Relaxed surfaces of VCuK2Se4 (Fddd)

Miller indices refer to the conventional cell with roughly a = 5.5 Å, b = 13.3 Å, c = 23.5 Å. A slab's termination, or an adsorbate's site, needn't be the most stable one. Unless it was free, the lattice is the bulk crystal's, which may come from another functional.

A (001) slab (2 Cu, 4 K, 8 Se and 2 V atoms), relaxed in r2SCAN:
16
Lattice="5.5571 0 0 2.7785 6.7003 0 0 0 24.8995" pbc="T T F"
K 2.084 1.675 8.018
Se 4.962 3.675 8.107
Se 7.541 6.376 8.107
Cu 3.473 5.025 9.413
V 6.252 5.025 9.439
Se 2.018 3.706 10.788
Se 4.929 6.344 10.788
K 4.862 1.675 11.156
K 3.473 5.025 13.744
Se 3.407 0.356 14.111
Se 6.318 2.994 14.111
V 2.084 1.675 15.46
Cu 4.862 1.675 15.486
Se 0.794 0.324 16.793
Se 3.374 3.026 16.793
K 6.252 5.025 16.882

A (001) slab (4 Cu, 8 K, 16 Se and 4 V atoms), relaxed in r2SCAN:
32
Lattice="5.5571 0 0 0 13.7288 0 0 0 25.6222" pbc="T T F"
K 5.497 5.653 8.423
K 2.838 12.517 8.423
Se 0.054 0.846 8.488
Se 2.643 3.548 8.465
Se 2.725 7.71 8.488
Se 0.135 10.413 8.465
V 1.351 2.206 9.799
Cu 4.132 2.216 9.803
V 1.428 9.07 9.799
Cu 4.204 9.08 9.803
Se 2.649 0.882 11.148
Se 0.048 3.567 11.148
Se 0.13 7.746 11.148
Se 2.73 10.431 11.148
K 2.84 5.508 11.495
K 5.496 12.373 11.495
K 0.061 2.005 14.127
K 2.717 8.869 14.127
Se 2.827 3.947 14.475
Se 5.427 6.631 14.474
Se 5.509 10.811 14.475
Se 2.908 13.496 14.474
Cu 1.354 5.298 15.819
V 4.129 5.307 15.823
Cu 1.425 12.162 15.819
V 4.206 12.172 15.823
Se 2.832 6.667 17.134
Se 5.503 13.532 17.134
K 2.719 1.86 17.2
Se 5.422 3.965 17.157
K 0.06 8.725 17.2
Se 2.914 10.829 17.157

A (012) slab (6 Cu, 12 K, 24 Se and 6 V atoms), relaxed in r2SCAN with the first 22 atoms held:
48
Lattice="5.5571 0 0 2.7785 17.9767 0 0 0 30.4989" pbc="T T F"
Se 3.552 10.347 12.004
Se 2.163 5.636 12.246
K 6.252 15.847 12.885
K 2.084 2.13 13.148
Se 6.173 12.34 13.786
Se 4.783 7.63 14.029
V 3.473 5.743 14.133
Cu 6.252 5.743 14.133
Se 4.783 3.856 14.237
Se 3.394 17.122 14.479
K 2.084 9.356 15.118
K 3.473 13.615 15.381
Se 2.163 5.849 16.02
Se 3.552 1.139 16.262
Cu 4.862 17.229 16.366
V 7.641 17.229 16.366
Se 6.331 15.342 16.47
Se 4.941 10.631 16.712
K 0.695 2.865 17.351
K 4.862 7.124 17.614
Se 3.394 17.335 18.253
Se 2.005 12.624 18.495
Se 5.019 0.471 7.877
K 7.626 15.187 8.984
Se 2.012 2.557 9.603
V 0.733 0.643 9.735
Cu 3.513 0.678 9.707
Se 4.845 16.747 9.892
Se 6.113 12.174 9.999
K 4.806 3.97 10.795
K 6.346 8.836 11.25
Se 4.956 0.764 11.638
Cu 2.053 12.235 11.867
V 4.842 12.254 11.902
Se 3.52 14.124 11.879
Se 2.037 8.847 18.62
Cu 3.504 10.736 18.632
V 6.272 10.718 18.597
Se 3.38 4.231 18.861
K 4.768 14.136 19.249
K 3.529 1.025 19.704
Se 5.001 10.798 20.5
Se 6.27 6.225 20.607
Cu 4.822 4.317 20.792
V 2.046 4.352 20.764
Se 0.767 2.438 20.896
K 3.488 7.784 21.515
Se 3.316 4.524 22.622

A (013) slab (6 Cu, 12 K, 24 Se and 6 V atoms), relaxed in r2SCAN:
48
Lattice="5.5571 0 0 0 23.4015 0 0 0 26.0851" pbc="T T F"
Se 0.533 11.18 7.857
Se 5.024 22.881 7.857
Se 2.021 1.873 9.13
Se 3.536 13.574 9.13
V 0.732 0.03 9.645
Cu 3.511 0.046 9.609
Cu 2.046 11.747 9.609
V 4.825 11.731 9.645
K 0.746 8.325 9.678
K 4.811 20.026 9.678
K 4.818 3.489 9.947
K 0.739 15.19 9.947
Se 3.502 9.933 10.233
Se 2.055 21.634 10.233
Se 2.41 5.6 11.151
Se 3.147 17.3 11.151
Se 4.963 0.526 11.472
Se 0.594 12.227 11.472
K 2.188 1.993 12.682
K 3.369 13.693 12.682
Se 5.009 7.723 12.789
Se 0.548 19.423 12.789
Cu 0.939 5.85 13.043
V 3.712 5.85 13.043
V 1.845 17.551 13.043
Cu 4.618 17.551 13.043
Se 5.009 3.978 13.296
Se 0.548 15.679 13.296
K 2.188 9.708 13.403
K 3.369 21.409 13.403
Se 4.963 11.175 14.613
Se 0.594 22.875 14.613
Se 2.41 6.101 14.934
Se 3.147 17.802 14.934
Se 3.502 1.768 15.852
Se 2.055 13.468 15.852
K 4.818 8.212 16.138
K 0.739 19.913 16.138
K 0.746 3.375 16.407
V 0.732 11.671 16.44
K 4.811 15.076 16.407
V 4.825 23.372 16.44
Cu 3.511 11.655 16.476
Cu 2.046 23.356 16.476
Se 2.021 9.828 16.955
Se 3.536 21.529 16.955
Se 0.533 0.521 18.228
Se 5.024 12.222 18.228
